Relaxed structures from a DFT study of Sn in place of Ti at the 180° domain wall on (100) in tetragonal BaTiO3

They can include metastable forms and reference structures, such as a clean host or a free molecule. Learned potentials proposed many of the starting structures, and made any amorphous part.

The defect with the wall at one place (Ba36O108SnTi35), relaxed in r2SCAN+rVV10:
180
Lattice="8.3186 0 0 0 7.8106 0 -0.0004 0 35.1627" pbc="T T T"
Ba 4.145 0.02 0.003
Ba 8.304 0.02 0.002
O 2.065 1.971 0.003
O 6.225 1.972 0.002
Ba 4.145 3.925 0.002
Ba 8.304 3.925 0.002
O 2.065 5.877 0.003
O 6.225 5.877 0.002
O 2.114 0.018 1.952
O 6.274 0.019 1.952
O 0.102 1.972 1.958
Ti 1.933 1.973 1.956
O 4.262 1.972 1.958
Ti 6.093 1.972 1.955
O 2.114 3.924 1.952
O 6.274 3.924 1.952
O 0.102 5.877 1.958
Ti 1.933 5.878 1.955
O 4.262 5.877 1.958
Ti 6.093 5.878 1.955
Ba 4.087 0.02 3.905
Ba 8.247 0.02 3.905
O 2.113 1.972 3.905
O 6.273 1.972 3.906
Ba 4.087 3.924 3.905
Ba 8.247 3.925 3.905
O 2.114 5.877 3.905
O 6.273 5.878 3.906
O 2.108 0.019 5.855
O 6.268 0.02 5.855
O 0.102 1.972 5.856
Ti 1.928 1.972 5.858
O 4.263 1.972 5.855
Ti 6.088 1.972 5.854
O 2.108 3.925 5.855
O 6.268 3.925 5.855
O 0.103 5.878 5.855
Ti 1.928 5.877 5.853
O 4.263 5.878 5.855
Ti 6.088 5.877 5.855
Ba 4.086 0.02 7.805
Ba 8.246 0.02 7.805
O 2.115 1.973 7.804
O 6.273 1.972 7.807
Ba 4.086 3.924 7.805
Ba 8.246 3.924 7.805
O 2.115 5.878 7.804
O 6.274 5.877 7.806
Ti 1.928 5.877 9.748
O 2.108 0.019 9.753
O 6.268 0.019 9.757
O 0.101 1.972 9.755
Ti 1.928 1.972 9.761
O 4.264 1.972 9.755
Ti 6.089 1.973 9.752
O 2.108 3.926 9.753
O 6.268 3.923 9.757
O 0.103 5.877 9.753
O 4.263 5.877 9.755
Ti 6.087 5.878 9.755
Ba 4.086 0.023 11.705
Ba 8.247 0.021 11.704
O 2.113 1.973 11.701
O 6.275 1.97 11.71
Ba 4.086 3.923 11.705
Ba 8.247 3.923 11.704
O 2.114 5.878 11.7
O 6.274 5.876 11.706
O 2.108 0.024 13.645
O 2.108 3.922 13.645
O 0.095 5.877 13.648
Ti 1.924 5.877 13.637
O 4.268 5.877 13.648
O 6.272 0.018 13.664
O 0.099 1.972 13.66
Ti 1.926 1.972 13.669
O 4.27 1.972 13.66
Ti 6.098 1.974 13.654
O 6.272 3.923 13.664
Ti 6.091 5.879 13.654
Ba 4.119 0.032 15.603
Ba 8.241 0.019 15.613
O 2.106 1.973 15.611
O 6.274 1.97 15.62
Ba 4.119 3.914 15.603
Ba 8.241 3.926 15.614
O 2.112 5.878 15.557
O 6.248 5.876 15.616
O 6.248 0.019 17.58
O 2.116 0.077 17.581
O 0.088 1.972 17.58
Ti 1.916 1.972 17.579
O 4.269 1.972 17.58
Ti 6.09 1.973 17.58
O 2.116 3.868 17.581
O 6.248 3.923 17.58
Sn 2.055 5.878 17.58
O 4.226 5.877 17.58
Ti 6.188 5.879 17.58
O 8.278 5.877 17.58
Ba 8.242 0.019 19.547
O 2.104 1.972 19.55
O 6.273 1.972 19.54
Ba 8.242 3.926 19.547
O 6.248 5.877 19.545
Ba 4.12 0.031 19.557
Ba 4.12 3.914 19.557
O 2.11 5.877 19.604
O 2.115 0.022 21.52
O 6.278 0.02 21.5
O 0.098 1.972 21.498
Ti 1.931 1.973 21.49
O 4.27 1.972 21.498
Ti 6.104 1.973 21.507
O 2.115 3.921 21.52
O 6.278 3.924 21.5
O 0.094 5.877 21.511
Ti 1.928 5.879 21.524
O 4.267 5.877 21.51
Ti 6.096 5.878 21.506
Ba 4.144 0.022 23.458
Ba 8.305 0.023 23.461
O 2.063 1.971 23.463
O 6.227 1.972 23.453
Ba 4.144 3.924 23.458
Ba 8.305 3.922 23.461
O 2.063 5.877 23.464
O 6.224 5.877 23.459
O 2.017 0.018 25.411
O 6.175 0.019 25.407
Ti 2.198 1.974 25.404
O 4.03 1.972 25.413
Ti 6.355 1.974 25.416
O 8.186 1.972 25.416
O 2.017 3.925 25.411
O 6.175 3.923 25.407
Ti 2.198 5.879 25.419
O 4.028 5.877 25.415
Ti 6.356 5.879 25.411
O 8.187 5.877 25.416
Ba 0.043 0.021 27.362
Ba 4.202 0.021 27.362
O 2.017 1.971 27.364
O 6.176 1.971 27.361
Ba 0.043 3.925 27.362
Ba 4.202 3.925 27.362
O 2.017 5.877 27.364
O 6.175 5.876 27.362
O 2.022 0.018 29.313
O 6.181 0.018 29.312
Ti 2.202 1.974 29.309
O 4.028 1.972 29.312
Ti 6.36 1.975 29.314
O 8.185 1.972 29.312
O 2.022 3.924 29.313
O 6.181 3.923 29.312
Ti 2.202 5.879 29.314
O 4.027 5.877 29.313
Ti 6.361 5.88 29.312
O 8.186 5.877 29.312
Ba 0.043 0.021 31.263
Ba 4.202 0.021 31.263
O 2.017 1.971 31.263
O 6.176 1.971 31.262
Ba 0.043 3.925 31.263
Ba 4.202 3.925 31.263
O 2.017 5.876 31.263
O 6.176 5.877 31.262
O 2.016 0.018 33.216
O 6.175 0.019 33.216
Ti 2.197 1.974 33.211
O 4.028 1.972 33.21
Ti 6.356 1.973 33.213
O 8.187 1.972 33.21
O 2.016 3.924 33.216
O 6.175 3.924 33.216
Ti 2.197 5.879 33.213
O 4.028 5.877 33.21
Ti 6.356 5.879 33.212
O 8.187 5.878 33.21
